Relaxed surfaces of MgSiAs2 (I-42d)

Miller indices refer to the conventional cell with roughly a = 5.9 Å, c = 10.6 Å. A slab's termination, or an adsorbate's site, needn't be the most stable one. Unless it was free, the lattice is the bulk crystal's, which may come from another functional.

A (001) slab (24 As, 12 Mg and 12 Si atoms), relaxed in r2SCAN+rVV10:
48
Lattice="5.9075 0 0 0 11.815 0 0 0 30.2715" pbc="T T F"
As 4.079 2.412 7.008
As 1.984 3.844 7.129
Si 0.06 3.052 8.442
Mg 3.274 0.511 8.519
Mg 2.901 5.815 8.588
Si 5.024 8.165 8.97
As 4.664 10.36 9.617
As 1.199 1.424 9.76
As 1.191 7.462 9.832
As 4.755 4.492 9.878
Mg 2.942 2.972 11.018
Mg 2.944 8.901 11.111
Si 0.019 11.76 11.125
Si 0.09 5.903 11.224
As 4.418 1.246 12.397
As 1.543 4.619 12.52
As 4.459 7.187 12.475
As 1.487 10.525 12.495
Si 2.967 0.012 13.795
Mg 0.004 2.917 13.757
Si 3.012 5.897 13.826
Mg 0.025 8.854 13.839
As 1.697 1.477 15.136
As 4.261 4.398 15.142
As 1.741 7.384 15.136
As 4.261 10.371 15.129
Mg 0.025 5.914 16.432
Si 3.012 8.872 16.445
Mg 0.004 0.037 16.514
Si 2.967 2.942 16.476
As 1.487 4.244 17.776
As 4.459 7.582 17.797
As 1.543 10.15 17.752
As 4.418 1.708 17.874
Si 0.09 8.866 19.048
Si 0.019 3.009 19.147
Mg 2.944 5.868 19.161
Mg 2.942 11.796 19.254
As 1.191 7.307 20.439
As 4.755 10.277 20.393
As 1.199 1.53 20.512
As 4.664 4.409 20.655
Si 5.024 6.604 21.302
Mg 2.901 8.954 21.683
Mg 3.274 2.443 21.753
Si 0.06 11.717 21.829
As 1.984 10.925 23.142
As 4.079 0.542 23.264

A (103) slab (32 As, 16 Mg and 16 Si atoms), relaxed in r2SCAN+rVV10 with the first 26 atoms held:
64
Lattice="5.9075 0 0 0 20.6683 0 0 0 26.4782" pbc="T T F"
As 1.477 4.705 11.07
As 4.431 15.039 11.07
Mg 2.954 6.84 11.339
Mg 0 17.174 11.339
As 1.262 8.79 11.719
As 4.216 19.124 11.719
Mg 0 0.406 12.099
Mg 2.954 10.74 12.099
As 4.431 2.541 12.369
As 1.477 12.875 12.369
Si 0 4.307 12.859
Si 2.954 14.641 12.859
As 4.646 6.257 13.239
As 1.692 16.591 13.239
Si 0 8.207 13.619
Si 2.954 18.542 13.619
As 4.431 9.973 14.11
As 1.477 20.308 14.11
Mg 2.954 1.774 14.379
Mg 0 12.108 14.379
As 1.262 3.724 14.759
As 4.216 14.058 14.759
Mg 2.954 5.675 15.139
Mg 0 16.009 15.139
As 1.477 7.809 15.408
As 4.431 18.144 15.408
As 2.318 5.359 7.412
As 1.44 9.403 7.857
As 4.289 20.045 7.936
Si 2.768 7.507 8.239
As 1.052 13.804 8.407
Si 5.185 17.967 8.536
Mg 5.456 1.544 8.613
As 3.956 3.82 8.579
Mg 2.574 11.72 8.615
Mg 0.139 5.321 8.974
Mg 2.767 15.604 9.159
As 1.48 17.915 9.223
As 4.683 7.481 9.422
Si 0.054 9.404 9.801
Si 2.889 19.755 9.784
As 4.666 11.332 10.142
As 1.638 1.075 10.159
Si 0.102 13.306 10.459
Si 2.957 3.004 10.579
Si 0.003 19.844 15.899
Si 3.055 9.542 16.02
As 4.591 1.105 16.319
As 1.712 11.516 16.336
Si 5.843 3.094 16.694
Si 3.007 13.444 16.677
As 1.729 15.367 17.056
As 4.434 4.933 17.255
Mg 5.721 7.244 17.319
Mg 3.093 17.527 17.504
Mg 2.502 0.637 17.865
Si 2.231 4.882 17.943
Mg 5.528 11.128 17.863
As 1.002 19.029 17.9
As 4.005 9.044 18.071
Si 5.721 15.341 18.24
As 1.335 2.803 18.542
As 4.393 13.446 18.621
As 5.272 17.489 19.066

A (110) slab (20 As, 10 Mg and 10 Si atoms), relaxed in r2SCAN+rVV10 with the first 16 atoms held:
40
Lattice="6.7618 0 0 -1.6006 6.5696 0 0 0 33.4216" pbc="T T F"
As 3.532 2.344 13.426
Si 3.381 0 13.578
Mg -0.8 3.285 13.578
As -0.461 5.868 13.73
As 2.919 5.868 15.514
Si 0 0 15.667
Mg 2.581 3.285 15.667
As 0.151 2.344 15.819
As -0.649 5.629 17.603
Mg 3.381 0 17.755
Si -0.8 3.285 17.755
As 3.72 2.583 17.907
As 0.339 2.583 19.692
Mg 0 0 19.844
Si 2.581 3.285 19.844
As 2.732 5.629 19.996
As 2.76 5.951 6.859
As -0.11 2.392 7.311
Mg 2.309 3.49 7.626
Si 6.258 0.114 7.759
As -0.604 5.642 9.186
Mg 3.465 0.003 9.292
Si 5.943 3.285 9.365
As 3.706 2.578 9.595
As 0.312 2.588 11.327
Si 2.554 3.286 11.512
Mg -1.581 6.564 11.48
As 2.719 5.634 11.616
As 3.52 2.349 21.805
Si 3.355 0.001 21.91
Mg -0.78 3.28 21.941
As -0.488 5.873 22.094
As 2.905 5.863 23.827
Si 6.743 0 24.056
Mg 2.664 3.288 24.13
As 0.196 2.358 24.236
Si 5.458 3.399 25.663
Mg 3.11 0.205 25.795
As -0.911 5.677 26.111
As 3.561 2.666 26.563

A (102) slab (36 As, 18 Mg and 18 Si atoms), relaxed in r2SCAN+rVV10 with the first 24 atoms held:
72
Lattice="5.9075 0 0 0 15.896 0 0 0 30.416" pbc="T T F"
As 1.477 3.509 13.088
Mg 2.954 1.362 13.232
Si 2.954 5.336 13.232
As 1.692 7.323 13.232
Si 2.954 9.31 13.232
Mg 2.954 13.284 13.232
As 1.262 15.271 13.232
As 1.477 11.137 13.376
As 4.431 9.261 15.064
Mg 0 3.14 15.208
As 4.216 5.127 15.208
Mg 0 7.114 15.208
Si 0 11.088 15.208
As 4.646 13.075 15.208
Si 0 15.062 15.208
As 4.431 0.993 15.352
As 1.477 15.014 17.04
Si 2.954 0.945 17.184
As 1.692 2.932 17.184
Si 2.954 4.919 17.184
Mg 2.954 8.893 17.184
As 1.262 10.88 17.184
Mg 2.954 12.867 17.184
As 1.477 6.746 17.328
As 4.304 2.198 6.878
As 3.917 13.866 7.023
As 4.575 5.918 7.075
As 4.247 9.653 7.335
Mg 5.444 15.832 7.647
Mg 5.493 11.96 7.691
Si 5.441 3.868 7.782
Si 5.527 7.833 7.944
Si 3.024 13.711 9.13
Mg 2.99 1.776 9.16
Mg 2.969 5.709 9.191
As 1.521 7.859 9.183
As 1.262 3.77 9.322
Si 2.899 9.796 9.268
As 1.647 11.763 9.277
As 1.497 15.528 9.372
As 4.393 13.672 11.091
As 4.63 1.548 11.229
As 4.188 9.535 11.235
Si 0.021 15.463 11.228
Si 5.899 3.527 11.288
Mg 5.861 7.52 11.304
Mg 5.89 11.542 11.287
As 4.412 5.356 11.374
As 4.412 4.899 19.042
Mg 5.861 2.734 19.112
Si 5.899 6.727 19.128
Mg 5.89 14.609 19.129
As 4.188 0.72 19.181
As 4.63 8.707 19.187
Si 0.021 10.687 19.188
As 4.393 12.479 19.325
As 1.497 10.623 21.045
Si 2.899 0.459 21.148
As 1.262 6.484 21.094
As 1.647 14.388 21.139
As 1.521 2.396 21.233
Mg 2.969 4.546 21.225
Mg 2.99 8.478 21.256
Si 3.024 12.44 21.286
Si 5.527 2.422 22.472
Si 5.441 6.387 22.634
Mg 5.493 14.191 22.725
Mg 5.444 10.318 22.769
As 4.247 0.602 23.081
As 4.575 4.337 23.341
As 3.917 12.284 23.393
As 4.304 8.057 23.538
